Relaxed point defects in CsZn4Al5Te12 (P1)

Each is one defect in a periodic cell, named by the atoms that it adds and removes. Nearby atoms may have rearranged, and its site needn't be the most stable one. Unless it was free, the lattice is the bulk crystal's, which may come from another functional.

One Te vacancy (Al15Cs3Te35Zn12, charge +2), relaxed in r2SCAN+rVV10:
65
Lattice="6.6072 -3.8837 8.1341 5.6728 -5.1682 -8.137 9.3997 12.8667 -8.1386" pbc="T T T"
Al 14.11 4.348 -12.71
Zn 12.326 9.713 -10.766
Te 14.923 5.715 -10.578
Te 11.395 7.392 -9.898
Al 16.866 4.267 -9.663
Te 10.42 0.452 -9.378
Te 15.929 2.067 -8.683
Al 12.22 -1.105 -8.383
Al 9.361 7.9 -8.362
Cs 12.259 3.818 -8.121
Cs 9.456 12.744 -8.072
Zn 8.501 0.673 -7.618
Te 17.975 5.432 -7.459
Te 8.543 5.544 -7.475
Te 7.41 -1.682 -6.997
Te 14.081 7.321 -6.953
Te 13.282 0.242 -6.318
Te 10.443 9.246 -6.29
Al 9.411 -2.945 -5.814
Te 9.523 2.106 -5.683
Te 18.968 2.05 -5.657
Al 6.55 6.05 -5.744
Al 15.942 5.976 -5.673
Te 15.01 3.637 -5.153
Te 5.59 3.692 -5.175
Te 8.407 -5.259 -5.141
Al 15.158 -1.257 -5.114
Al 12.256 7.698 -5.067
Al 5.693 -1.302 -5.025
Te 14.19 -3.632 -4.592
Al 11.302 0.577 -4.585
Te 4.684 -3.619 -4.511
Te 11.288 5.379 -4.523
Zn 16.981 2.426 -3.925
Zn 7.558 2.492 -3.94
Te 10.283 -1.684 -3.671
Te 7.445 7.3 -3.624
Te 16.893 7.273 -3.607
Zn 3.881 4.224 -3.259
Zn 13.284 4.202 -3.259
Zn 6.623 -4.867 -3.245
Te 16.147 0.034 -3.055
Te 6.693 0.091 -3.058
Te 13.337 9.042 -3.023
Zn 12.628 -2.569 -2.92
Zn 9.506 5.896 -2.678
Te 2.655 1.936 -2.401
Te 12.13 1.885 -2.449
Te 8.579 3.556 -1.781
Al 4.628 0.459 -1.491
Al 14.092 0.463 -1.485
Te 7.646 -3.396 -1.293
Te 14.2 5.594 -1.244
Te 3.679 -1.769 -0.525
Te 13.08 -1.784 -0.536
Cs 9.488 0.049 -0.052
Al 8.844 -4.919 0.302
Zn 5.674 -3.168 0.505
Zn 12.264 5.836 0.509
Te 5.712 1.69 0.625
Te 11.253 3.467 1.133
Te 10.456 -3.595 1.859
Te 6.782 -1.751 2.453
Al 8.472 -3.343 3.661
Zn 4.52 -1.77 3.665

One Te vacancy (Al15Cs3Te35Zn12, charge -2), loosely relaxed in r2SCAN+rVV10:
65
Lattice="6.6072 -3.8837 8.1341 5.6728 -5.1682 -8.137 9.3997 12.8667 -8.1386" pbc="T T T"
Al 14.124 4.353 -12.677
Zn 12.414 9.863 -10.768
Te 15.014 5.787 -10.651
Te 11.408 7.487 -9.907
Al 16.894 4.265 -9.672
Te 10.446 0.09 -9.265
Te 15.903 2.064 -8.68
Al 9.367 7.948 -8.358
Cs 12.241 3.646 -8.082
Zn 8.479 0.689 -7.667
Te 17.938 5.511 -7.529
Te 8.517 5.596 -7.48
Te 7.493 -1.67 -6.988
Te 14.016 7.319 -6.954
Te 13.137 0.008 -6.385
Te 10.442 9.302 -6.297
Al 9.81 -2.677 -5.96
Al 15.969 6.017 -5.76
Te 9.556 2.08 -5.679
Al 6.508 6.06 -5.718
Te 18.965 2.035 -5.647
Te 8.633 -5.066 -5.292
Te 5.591 3.714 -5.158
Al 5.702 -1.284 -5.143
Al 15.025 -1.225 -5.068
Te 15.013 3.674 -5.15
Al 12.234 7.731 -5.035
Te 4.71 -3.606 -4.543
Te 14.089 -3.591 -4.547
Al 11.354 0.538 -4.548
Te 11.23 5.414 -4.433
Zn 16.983 2.449 -3.904
Zn 7.594 2.459 -3.919
Te 16.906 7.294 -3.678
Te 7.458 7.286 -3.602
Te 10.268 -1.616 -3.544
Zn 6.829 -4.725 -3.416
Zn 3.766 4.217 -3.283
Zn 13.276 4.233 -3.251
Te 6.746 0.037 -3.186
Te 13.31 9.144 -3.099
Te 16.153 0.042 -3.032
Zn 12.32 -3.057 -2.687
Te 2.715 1.855 -2.528
Zn 9.366 5.662 -2.509
Te 12.136 1.94 -2.43
Te 11.423 -5.453 -1.804
Te 8.305 3.399 -1.612
Al 14.074 0.472 -1.494
Al 4.935 0.806 -1.432
Te 7.572 -3.429 -1.255
Te 14.192 5.644 -1.226
Te 3.784 -1.55 -0.59
Te 13.104 -1.739 -0.545
Al 9.375 -4.984 -0.276
Cs 9.427 0.011 -0.017
Cs 0.122 0.054 0.01
Al 5.684 2.985 0.01
Zn 5.601 -3.138 0.484
Zn 12.226 5.825 0.523
Te 11.194 3.483 1.197
Te 10.446 -3.639 1.769
Te 6.72 -1.751 2.408
Al 8.482 -3.33 3.515
Zn 4.724 -1.292 4.131

One Te vacancy (Al15Cs3Te35Zn12, charge +1, atomic moments summing to 0.4 μB), relaxed in r2SCAN+rVV10:
65
Lattice="6.6072 -3.8837 8.1341 5.6728 -5.1682 -8.137 9.3997 12.8667 -8.1386" pbc="T T T"
Al 14.127 4.345 -12.703
Zn 12.328 9.727 -10.774
Te 14.944 5.701 -10.578
Te 11.406 7.388 -9.904
Al 16.893 4.271 -9.637
Te 10.419 0.447 -9.393
Te 15.933 2.054 -8.694
Al 12.213 -1.111 -8.386
Al 9.376 7.905 -8.369
Cs 12.29 3.837 -8.119
Cs 9.434 12.79 -8.074
Zn 8.509 0.658 -7.618
Te 18.047 5.39 -7.507
Te 8.537 5.551 -7.486
Te 7.424 -1.686 -6.978
Te 14.089 7.345 -6.978
Te 13.28 0.246 -6.328
Te 10.45 9.241 -6.294
Al 9.411 -2.966 -5.808
Al 16.057 6.046 -5.766
Te 18.984 2.039 -5.654
Te 9.516 2.096 -5.676
Al 6.55 6.046 -5.737
Te 5.586 3.691 -5.186
Te 15.042 3.707 -5.174
Te 8.404 -5.27 -5.129
Al 15.16 -1.249 -5.115
Al 12.28 7.688 -5.089
Al 5.678 -1.284 -5.019
Te 14.19 -3.622 -4.599
Al 11.304 0.571 -4.583
Te 4.706 -3.622 -4.491
Te 11.296 5.373 -4.531
Zn 7.531 2.465 -3.936
Zn 16.979 2.462 -3.945
Te 10.284 -1.686 -3.671
Te 7.459 7.293 -3.624
Te 16.89 7.259 -3.591
Zn 3.864 4.185 -3.26
Zn 13.31 4.203 -3.282
Zn 6.646 -4.842 -3.191
Te 16.158 0.053 -3.067
Te 6.696 0.081 -3.029
Te 13.331 9.03 -3.045
Zn 12.629 -2.56 -2.921
Zn 9.517 5.876 -2.678
Te 2.625 1.918 -2.464
Te 12.136 1.888 -2.452
Te 8.573 3.542 -1.783
Al 4.596 0.482 -1.509
Al 14.098 0.458 -1.495
Te 7.675 -3.43 -1.255
Te 14.201 5.584 -1.243
Te 13.091 -1.782 -0.536
Te 3.633 -1.731 -0.536
Cs 9.477 -0.009 -0.043
Zn 5.665 -3.111 0.422
Zn 12.265 5.839 0.512
Te 5.709 1.686 0.622
Al 8.39 -4.863 0.77
Te 11.255 3.463 1.134
Te 10.525 -3.614 1.83
Te 6.781 -1.756 2.444
Al 8.503 -3.42 3.541
Zn 4.534 -1.769 3.669

One Te vacancy (Al15Cs3Te35Zn12, charge -1, atomic moments summing to 0.4 μB), relaxed in r2SCAN+rVV10:
65
Lattice="6.6072 -3.8837 8.1341 5.6728 -5.1682 -8.137 9.3997 12.8667 -8.1386" pbc="T T T"
Al 14.13 4.368 -12.676
Zn 12.41 9.845 -10.766
Te 15.028 5.8 -10.647
Te 11.415 7.475 -9.903
Al 16.899 4.27 -9.657
Te 10.428 0.19 -9.296
Te 15.896 2.072 -8.658
Al 9.366 7.947 -8.364
Cs 12.242 3.716 -8.089
Zn 8.459 0.725 -7.67
Te 17.946 5.507 -7.509
Te 8.508 5.593 -7.493
Te 7.494 -1.649 -6.992
Te 14.021 7.317 -6.945
Te 13.084 -0.047 -6.438
Te 10.437 9.293 -6.299
Al 9.729 -2.764 -6.016
Te 9.535 2.093 -5.679
Al 15.972 6.019 -5.747
Al 6.514 6.069 -5.724
Te 18.968 2.047 -5.639
Te 8.624 -5.121 -5.316
Te 5.585 3.718 -5.161
Al 5.725 -1.277 -5.084
Al 15.02 -1.259 -5.096
Te 15.005 3.679 -5.14
Al 12.227 7.729 -5.032
Te 14.084 -3.617 -4.563
Al 11.314 0.525 -4.574
Te 4.733 -3.601 -4.525
Te 11.206 5.417 -4.427
Zn 7.57 2.474 -3.931
Zn 16.982 2.455 -3.908
Te 10.274 -1.686 -3.652
Te 7.439 7.308 -3.601
Te 16.913 7.29 -3.65
Zn 6.841 -4.73 -3.399
Zn 3.778 4.238 -3.291
Zn 13.257 4.234 -3.253
Te 16.113 0.049 -3.07
Te 6.769 0.065 -3.107
Te 13.308 9.131 -3.092
Zn 12.325 -3.091 -2.694
Te 2.732 1.884 -2.48
Te 12.108 1.919 -2.461
Zn 9.351 5.73 -2.512
Te 11.42 -5.466 -1.806
Te 8.299 3.404 -1.612
Al 14.055 0.473 -1.505
Al 4.875 0.751 -1.405
Te 7.603 -3.433 -1.243
Te 14.18 5.633 -1.228
Te 13.07 -1.74 -0.565
Te 3.792 -1.576 -0.557
Al 9.394 -4.996 -0.248
Cs 0.08 0.033 0.007
Cs 9.464 -0.026 -0.011
Al 5.886 3.206 -0.049
Zn 5.641 -3.159 0.507
Zn 12.231 5.835 0.534
Te 11.196 3.479 1.178
Te 10.482 -3.645 1.801
Te 6.755 -1.77 2.437
Al 8.516 -3.348 3.549
Zn 4.734 -1.326 4.129

One Te vacancy (Al15Cs3Te35Zn12, charge -3, atomic moments summing to 0.3 μB), loosely relaxed in r2SCAN+rVV10:
65
Lattice="6.6072 -3.8837 8.1341 5.6728 -5.1682 -8.137 9.3997 12.8667 -8.1386" pbc="T T T"
Al 14.109 4.344 -12.691
Zn 12.368 9.842 -10.797
Te 14.989 5.759 -10.649
Te 11.387 7.468 -9.922
Al 16.906 4.272 -9.686
Te 10.542 -0.086 -9.161
Te 15.939 2.062 -8.735
Al 9.365 7.936 -8.355
Cs 5.754 -5.105 -8.143
Cs 12.263 3.61 -8.097
Zn 8.533 0.623 -7.678
Te 17.949 5.526 -7.549
Te 8.525 5.598 -7.463
Te 7.421 -1.673 -6.961
Te 14.047 7.32 -6.996
Te 13.277 0.228 -6.26
Te 10.441 9.297 -6.299
Al 9.724 -2.749 -5.96
Al 15.981 6.017 -5.772
Te 9.567 2.05 -5.686
Te 18.971 2.052 -5.659
Al 6.504 6.06 -5.709
Te 8.543 -5.121 -5.265
Te 15.042 3.671 -5.171
Al 5.663 -1.229 -5.119
Te 5.594 3.721 -5.147
Al 12.279 7.745 -5.08
Al 15.039 -1.185 -5.02
Te 4.676 -3.582 -4.562
Te 14.128 -3.567 -4.515
Al 11.385 0.55 -4.526
Te 11.318 5.424 -4.526
Zn 16.972 2.408 -3.911
Zn 7.631 2.487 -3.887
Te 16.893 7.318 -3.712
Te 7.496 7.276 -3.607
Te 10.26 -1.605 -3.546
Zn 6.765 -4.733 -3.41
Zn 13.3 4.208 -3.264
Zn 3.802 4.231 -3.225
Te 6.663 0.09 -3.146
Te 13.312 9.155 -3.121
Te 16.218 0.017 -2.962
Zn 12.32 -3.019 -2.695
Te 2.648 1.865 -2.564
Zn 9.477 5.652 -2.616
Te 12.157 1.946 -2.375
Te 11.41 -5.429 -1.82
Te 8.441 3.505 -1.682
Al 14.097 0.46 -1.478
Al 4.798 0.772 -1.367
Te 7.554 -3.416 -1.279
Te 14.204 5.64 -1.234
Te 3.69 -1.617 -0.603
Te 13.141 -1.756 -0.53
Al 9.364 -4.959 -0.297
Cs 9.354 0.11 -0.022
Al 5.713 2.692 0.167
Zn 5.576 -3.12 0.439
Zn 12.233 5.827 0.515
Te 11.194 3.503 1.226
Te 10.403 -3.607 1.745
Te 6.662 -1.721 2.37
Al 8.437 -3.283 3.477
Zn 4.697 -1.268 4.123

One Zn vacancy (Al15Cs3Te36Zn11, charge -2), relaxed in r2SCAN+rVV10:
65
Lattice="6.6072 -3.8837 8.1341 5.6728 -5.1682 -8.137 9.3997 12.8667 -8.1386" pbc="T T T"
Al 14.105 4.347 -12.689
Zn 12.32 9.736 -10.785
Te 14.948 5.722 -10.591
Te 11.357 7.396 -9.916
Al 16.901 4.276 -9.64
Te 10.264 0.391 -9.206
Te 15.913 2.067 -8.691
Al 12.144 -1.094 -8.426
Al 9.32 7.892 -8.368
Cs 5.754 -5.038 -8.083
Cs 12.157 3.699 -8.107
Te 8.497 5.546 -7.501
Te 17.948 5.53 -7.507
Te 7.492 -1.571 -6.988
Te 14.036 7.321 -6.961
Te 13.261 0.2 -6.31
Te 10.404 9.267 -6.316
Al 9.344 -2.904 -5.804
Te 9.492 2.003 -5.766
Te 18.963 2.043 -5.661
Al 6.538 6.024 -5.728
Al 15.976 6.032 -5.744
Te 8.457 -5.293 -5.165
Te 15.014 3.693 -5.177
Al 5.765 -1.306 -5.104
Al 15.08 -1.296 -5.064
Te 5.616 3.688 -5.133
Al 12.243 7.744 -5.059
Al 11.23 0.578 -4.601
Te 4.696 -3.603 -4.493
Te 14.161 -3.641 -4.509
Te 11.263 5.41 -4.541
Zn 7.666 2.455 -4
Zn 16.942 2.403 -3.947
Te 10.326 -1.716 -3.676
Te 7.429 7.298 -3.608
Te 16.887 7.291 -3.639
Zn 6.705 -4.803 -3.284
Zn 13.253 4.202 -3.28
Zn 3.947 4.326 -3.206
Te 16.108 0.045 -3.052
Te 6.718 0.071 -3.072
Te 13.301 9.098 -3.068
Zn 9.477 5.845 -2.664
Zn 12.401 -3.033 -2.638
Te 2.723 1.901 -2.475
Te 12.13 1.912 -2.483
Te 11.426 -5.441 -1.791
Te 8.559 3.531 -1.762
Al 13.99 0.38 -1.494
Al 4.669 0.458 -1.506
Te 7.593 -3.422 -1.236
Te 14.176 5.615 -1.248
Te 3.659 -1.76 -0.54
Te 13.108 -1.775 -0.509
Al 9.405 -4.968 -0.238
Cs 9.523 -0.051 -0.036
Zn 5.658 -3.167 0.526
Zn 12.233 5.819 0.514
Te 5.707 1.669 0.636
Te 11.226 3.46 1.187
Te 10.474 -3.652 1.829
Te 6.724 -1.795 2.48
Al 8.511 -3.347 3.573
Zn 4.726 -1.351 4.202

One Al vacancy (Al14Cs3Te36Zn12, charge -3), relaxed in r2SCAN+rVV10:
65
Lattice="6.6072 -3.8837 8.1341 5.6728 -5.1682 -8.137 9.3997 12.8667 -8.1386" pbc="T T T"
Al 14.134 4.392 -12.698
Zn 12.371 9.794 -10.811
Te 14.902 5.709 -10.557
Te 11.374 7.438 -9.912
Al 16.879 4.28 -9.634
Te 10.452 0.42 -9.333
Te 15.902 2.06 -8.673
Al 12.174 -1.269 -8.353
Al 9.357 7.907 -8.33
Cs 12.241 3.783 -8.107
Cs 5.823 -5.021 -8.046
Zn 8.452 0.568 -7.558
Te 8.521 5.543 -7.489
Te 17.934 5.546 -7.512
Te 7.57 -1.742 -6.9
Te 14.034 7.352 -6.945
Te 13.236 0.184 -6.3
Te 10.442 9.302 -6.313
Te 9.585 2.062 -5.662
Te 18.96 2.058 -5.67
Al 6.527 6.025 -5.744
Al 15.984 6.065 -5.744
Te 8.425 -5.295 -5.221
Al 5.751 -1.274 -5.222
Te 15.033 3.713 -5.168
Al 15.061 -1.303 -5.064
Te 5.579 3.701 -5.147
Al 12.271 7.786 -5.029
Te 4.701 -3.578 -4.53
Te 14.116 -3.622 -4.471
Al 11.23 0.377 -4.491
Te 11.304 5.436 -4.521
Zn 7.575 2.424 -3.975
Zn 10.245 -6.459 -3.943
Zn 16.967 2.44 -3.93
Te 10.219 -1.778 -3.69
Te 7.47 7.314 -3.664
Te 16.891 7.312 -3.636
Zn 6.762 -4.844 -3.389
Zn 13.291 4.204 -3.255
Te 6.692 0.052 -3.153
Zn 3.835 4.248 -3.227
Te 16.145 0.048 -3.066
Te 13.303 9.079 -3.006
Zn 12.22 -3.022 -2.674
Zn 9.497 5.864 -2.669
Te 2.728 1.888 -2.456
Te 12.165 1.898 -2.475
Te 11.404 -5.469 -1.788
Te 8.564 3.562 -1.813
Al 14.059 0.41 -1.496
Al 4.754 0.512 -1.471
Te 7.54 -3.447 -1.272
Te 14.195 5.61 -1.218
Te 3.675 -1.722 -0.561
Te 13.14 -1.788 -0.52
Al 9.378 -4.945 -0.274
Cs 9.361 -0.068 -0.123
Zn 5.664 -3.121 0.517
Zn 12.227 5.812 0.521
Te 5.703 1.627 0.653
Te 11.205 3.448 1.178
Te 10.417 -3.618 1.796
Te 6.668 -1.778 2.516
Al 8.479 -3.304 3.559

One interstitial Te atom (Al15Cs3Te37Zn12, charge -2), loosely relaxed in r2SCAN+rVV10:
67
Lattice="6.6072 -3.8837 8.1341 5.6728 -5.1682 -8.137 9.3997 12.8667 -8.1386" pbc="T T T"
Al 14.114 4.338 -12.698
Zn 12.258 9.636 -10.953
Te 14.93 5.72 -10.616
Te 11.369 7.363 -9.931
Al 16.908 4.288 -9.683
Te 10.518 0.353 -9.363
Te 15.976 2.082 -8.696
Al 9.388 7.918 -8.339
Cs 12.319 3.712 -8.032
Zn 8.633 0.665 -7.551
Te 17.918 5.56 -7.558
Te 8.61 5.573 -7.391
Te 7.565 -1.743 -7.037
Te 13.985 7.304 -6.977
Te 10.454 9.283 -6.275
Te 11.5 -1.704 -6.012
Te 13.802 0.716 -6.012
Al 15.979 6.107 -5.767
Al 6.584 6.029 -5.689
Te 9.672 2.043 -5.575
Te 18.957 2.022 -5.646
Al 5.558 -1.305 -5.441
Te 8.51 -5.14 -5.179
Al 9.26 -2.622 -5.172
Te 5.65 3.699 -5.073
Te 15.099 3.782 -5.135
Al 12.268 7.731 -5.028
Al 15.159 -1.164 -4.939
Te 4.633 -3.639 -4.696
Al 11.48 0.415 -4.502
Te 11.337 5.393 -4.447
Te 14.111 -3.507 -4.343
Zn 16.935 2.345 -3.921
Zn 7.639 2.395 -3.918
Te 16.881 7.341 -3.685
Te 7.506 7.28 -3.586
Te 6.596 -0.062 -3.477
Zn 6.614 -4.828 -3.391
Zn 3.825 4.276 -3.25
Zn 13.349 4.17 -3.21
Te 13.325 9.151 -3.088
Te 10.087 -1.434 -2.892
Te 16.302 -0.002 -2.86
Te 2.679 1.869 -2.589
Zn 9.51 5.799 -2.607
Zn 12.24 -2.968 -2.511
Te 12.232 1.899 -2.339
Al 4.552 0.17 -1.917
Te 11.389 -5.431 -1.77
Te 8.585 3.483 -1.712
Al 14.172 0.446 -1.398
Te 7.391 -3.439 -1.317
Te 14.235 5.631 -1.207
Te 3.496 -1.883 -0.704
Al 9.249 -4.947 -0.372
Te 13.235 -1.757 -0.389
Al 6.302 3.542 -0.416
Cs 0.067 0.036 -0.035
Te 5.869 1.005 0.024
Cs 9.525 0.147 0.341
Zn 5.502 -3.165 0.469
Zn 12.259 5.793 0.531
Te 11.264 3.46 1.282
Te 10.321 -3.575 1.632
Te 6.631 -1.777 2.392
Al 8.416 -3.31 3.459
Zn 4.726 -1.293 4.17

One interstitial Te atom (Al15Cs3Te37Zn12, charge -1, atomic moments summing to 0.6 μB), loosely relaxed in r2SCAN+rVV10:
67
Lattice="6.6072 -3.8837 8.1341 5.6728 -5.1682 -8.137 9.3997 12.8667 -8.1386" pbc="T T T"
Al 14.119 4.37 -12.684
Zn 12.28 9.6 -10.968
Te 14.973 5.761 -10.622
Te 11.371 7.358 -9.882
Al 16.898 4.276 -9.669
Te 10.439 0.38 -9.485
Te 15.933 2.072 -8.673
Al 9.373 7.935 -8.315
Cs 12.322 3.747 -8.021
Zn 8.619 0.675 -7.604
Te 17.931 5.522 -7.54
Te 8.571 5.601 -7.348
Te 7.615 -1.73 -7.052
Te 13.995 7.281 -6.977
Te 10.455 9.299 -6.264
Te 11.713 -1.508 -6.212
Te 13.711 0.759 -5.787
Al 15.976 6.061 -5.782
Al 6.53 6.062 -5.674
Te 18.939 2.039 -5.62
Te 9.653 2.054 -5.613
Al 9.467 -2.644 -5.374
Al 5.647 -1.323 -5.37
Te 8.597 -5.13 -5.206
Te 5.609 3.7 -5.137
Te 15.085 3.739 -5.054
Al 12.267 7.736 -5.032
Al 15.177 -1.198 -4.814
Te 4.697 -3.652 -4.681
Te 14.079 -3.548 -4.411
Al 11.394 0.529 -4.35
Te 11.32 5.401 -4.447
Zn 7.6 2.409 -3.989
Zn 16.965 2.337 -3.863
Te 16.881 7.28 -3.691
Te 7.474 7.32 -3.579
Zn 6.714 -4.798 -3.404
Te 6.649 -0.046 -3.382
Zn 3.763 4.191 -3.318
Zn 13.304 4.203 -3.16
Te 13.323 9.124 -3.073
Te 10.175 -1.493 -3.036
Te 16.287 0.012 -2.767
Te 2.635 1.823 -2.602
Zn 9.481 5.84 -2.629
Zn 12.301 -3.037 -2.528
Te 12.168 1.966 -2.201
Al 4.512 0.147 -1.918
Te 11.417 -5.466 -1.763
Te 8.57 3.487 -1.782
Te 7.49 -3.431 -1.313
Al 14.128 0.473 -1.344
Te 14.21 5.648 -1.17
Te 3.519 -1.928 -0.713
Al 6.238 3.562 -0.646
Te 13.202 -1.769 -0.41
Al 9.299 -4.981 -0.337
Cs 0.083 0.016 -0.019
Te 5.703 1.109 0.08
Cs 9.418 0.103 0.233
Zn 5.545 -3.203 0.428
Zn 12.231 5.809 0.565
Te 11.181 3.496 1.322
Te 10.384 -3.62 1.674
Te 6.641 -1.822 2.373
Al 8.417 -3.373 3.435
Zn 4.749 -1.337 4.178

One interstitial Cs atom (Al15Cs4Te36Zn12, charge +1), relaxed in r2SCAN+rVV10:
67
Lattice="6.6072 -3.8837 8.1341 5.6728 -5.1682 -8.137 9.3997 12.8667 -8.1386" pbc="T T T"
Al 14.059 4.372 -12.738
Zn 12.366 9.693 -10.964
Te 14.837 5.807 -10.665
Te 11.357 7.436 -9.956
Al 16.746 4.364 -9.698
Te 10.534 0.479 -9.393
Te 15.903 2.103 -8.714
Al 12.265 -1.139 -8.381
Al 9.298 7.902 -8.447
Cs 20.079 3.4 -8.272
Cs 12.28 3.857 -8.174
Zn 8.632 0.855 -7.636
Te 8.567 5.532 -7.539
Te 17.655 5.692 -7.504
Te 13.974 7.364 -6.99
Te 7.703 -1.501 -6.872
Te 10.294 9.396 -6.453
Te 13.336 0.215 -6.323
Al 6.605 6.052 -5.793
Al 9.551 -2.941 -5.666
Te 9.698 2.132 -5.648
Al 15.804 6.105 -5.62
Te 18.705 1.876 -5.549
Te 5.704 3.696 -5.237
Te 14.952 3.69 -5.211
Al 12.083 7.816 -5.223
Al 5.774 -1.27 -5.102
Al 15.111 -1.33 -5.06
Te 8.67 -5.293 -4.982
Te 4.78 -3.646 -4.699
Al 11.371 0.465 -4.569
Te 11.187 5.469 -4.62
Te 14.186 -3.682 -4.515
Zn 7.65 2.487 -3.995
Zn 16.767 2.419 -3.841
Te 7.451 7.305 -3.661
Te 10.469 -1.767 -3.562
Te 16.893 7.335 -3.552
Zn 13.099 4.103 -3.428
Zn 4.032 4.353 -3.357
Zn 6.717 -4.789 -3.292
Te 13.074 9.176 -3.258
Te 6.925 0.049 -3.144
Te 16.112 -0.005 -3.026
Te 3.021 1.941 -2.657
Zn 9.486 5.896 -2.686
Zn 12.49 -3.255 -2.588
Te 12.092 1.826 -2.452
Te 8.613 3.543 -1.798
Te 11.58 -5.64 -1.652
Al 4.878 0.413 -1.607
Al 14.05 0.4 -1.493
Te 13.99 5.374 -1.351
Te 7.716 -3.41 -1.296
Te 3.971 -1.89 -0.752
Te 13.124 -1.819 -0.5
Al 9.461 -5.001 -0.263
Cs 9.483 -0.056 0.016
Cs 1.527 0.417 0.097
Zn 5.839 -3.263 0.515
Zn 12.131 5.715 0.503
Te 5.767 1.658 0.618
Te 11.185 3.36 1.16
Te 10.527 -3.661 1.788
Te 6.813 -1.818 2.455
Al 8.575 -3.376 3.539
Zn 4.947 -1.419 4.26

One interstitial Zn atom (Al15Cs3Te36Zn13, charge +2), relaxed in r2SCAN+rVV10:
67
Lattice="6.6072 -3.8837 8.1341 5.6728 -5.1682 -8.137 9.3997 12.8667 -8.1386" pbc="T T T"
Al 14.139 4.391 -12.696
Zn 12.34 9.734 -10.775
Te 14.965 5.717 -10.569
Te 11.413 7.398 -9.902
Al 16.926 4.265 -9.647
Te 10.47 0.445 -9.375
Te 15.924 2.074 -8.671
Al 12.235 -1.139 -8.352
Al 9.388 7.931 -8.369
Cs 12.331 3.854 -8.123
Cs 9.391 12.789 -8.1
Zn 8.634 0.55 -7.53
Te 8.572 5.539 -7.48
Te 17.974 5.514 -7.499
Te 7.464 -1.733 -6.958
Te 14.06 7.315 -6.969
Te 13.301 0.237 -6.306
Te 10.441 9.261 -6.298
Al 15.983 6.02 -5.751
Al 6.611 6.162 -5.797
Al 9.392 -3.018 -5.711
Te 18.967 2.041 -5.668
Te 9.575 2.08 -5.658
Te 8.435 -5.351 -5.156
Te 15.039 3.672 -5.172
Al 15.133 -1.271 -5.054
Al 12.274 7.731 -5.069
Al 5.748 -1.389 -4.994
Te 5.687 3.816 -4.912
Al 11.348 0.51 -4.551
Te 4.691 -3.67 -4.511
Te 14.125 -3.619 -4.547
Te 11.297 5.393 -4.535
Zn 7.695 2.391 -3.85
Zn 17.001 2.473 -3.941
Te 10.27 -1.689 -3.622
Te 7.477 7.314 -3.632
Te 16.903 7.268 -3.635
Zn 6.695 -4.845 -3.254
Zn 13.305 4.222 -3.289
Te 16.182 0.059 -3.056
Zn 3.67 4.216 -3.131
Te 13.331 9.041 -3.057
Te 6.694 0.069 -3.049
Zn 12.215 -3.249 -2.801
Zn 9.556 5.92 -2.674
Te 2.674 1.874 -2.394
Te 12.121 1.887 -2.435
Te 11.418 -5.526 -1.783
Te 8.618 3.58 -1.738
Al 4.634 0.42 -1.458
Al 14.132 0.552 -1.522
Te 7.59 -3.385 -1.254
Te 14.187 5.578 -1.24
Te 13.317 -1.877 -0.735
Te 3.659 -1.779 -0.516
Al 9.323 -5.032 -0.352
Cs 9.234 0.119 -0.085
Zn 5.661 -3.193 0.53
Zn 12.247 5.833 0.506
Te 5.681 1.693 0.656
Te 11.218 3.444 1.157
Zn 11.941 -1.762 1.377
Te 10.411 -3.803 1.888
Te 6.718 -1.764 2.462
Al 8.395 -3.319 3.644
Zn 4.702 -1.445 4.181

One interstitial Zn atom (Al15Cs3Te36Zn13, charge +1, atomic moments summing to 0.5 μB), relaxed in r2SCAN+rVV10:
67
Lattice="6.6072 -3.8837 8.1341 5.6728 -5.1682 -8.137 9.3997 12.8667 -8.1386" pbc="T T T"
Al 14.14 4.395 -12.703
Zn 12.339 9.749 -10.811
Te 14.953 5.745 -10.591
Te 11.401 7.409 -9.92
Al 16.894 4.278 -9.652
Te 10.456 0.448 -9.365
Te 15.912 2.078 -8.675
Al 9.377 7.923 -8.377
Al 12.223 -1.139 -8.349
Cs 12.308 3.851 -8.129
Cs 9.385 12.825 -8.111
Zn 8.546 0.612 -7.578
Te 8.56 5.543 -7.488
Te 17.945 5.511 -7.512
Te 7.473 -1.742 -7.001
Te 14.05 7.319 -6.969
Te 13.286 0.233 -6.3
Zn 6.152 1.529 -6.266
Te 10.439 9.262 -6.312
Al 15.972 6.019 -5.751
Al 6.602 6.138 -5.773
Al 9.395 -3.011 -5.747
Te 9.548 2.091 -5.651
Te 18.978 2.06 -5.675
Te 8.419 -5.334 -5.169
Te 15.028 3.67 -5.18
Al 15.126 -1.277 -5.054
Al 5.713 -1.215 -5.09
Al 12.262 7.729 -5.072
Te 5.626 3.824 -4.993
Al 11.318 0.511 -4.554
Te 4.709 -3.557 -4.543
Te 14.128 -3.623 -4.548
Te 11.289 5.393 -4.53
Zn 16.997 2.464 -3.956
Zn 7.617 2.46 -3.845
Te 10.26 -1.701 -3.642
Te 7.486 7.324 -3.631
Te 16.859 7.259 -3.619
Zn 6.664 -4.794 -3.292
Zn 13.298 4.212 -3.291
Zn 3.708 4.218 -3.151
Te 16.184 0.062 -3.062
Te 13.299 9.053 -3.06
Te 6.714 0.077 -3.023
Zn 12.237 -3.23 -2.786
Zn 9.539 5.896 -2.661
Te 12.128 1.89 -2.451
Te 2.67 1.871 -2.421
Te 11.381 -5.508 -1.783
Te 8.619 3.557 -1.713
Al 4.635 0.428 -1.471
Al 14.122 0.515 -1.528
Te 7.556 -3.384 -1.265
Te 14.176 5.578 -1.242
Te 13.204 -1.818 -0.73
Te 3.631 -1.768 -0.534
Al 9.294 -5.012 -0.32
Cs 9.456 -0.036 0.011
Zn 5.635 -3.17 0.522
Zn 12.242 5.843 0.512
Te 5.705 1.675 0.648
Te 11.23 3.465 1.17
Te 10.314 -3.717 1.834
Te 6.68 -1.766 2.472
Al 8.369 -3.345 3.621
Zn 4.678 -1.429 4.185
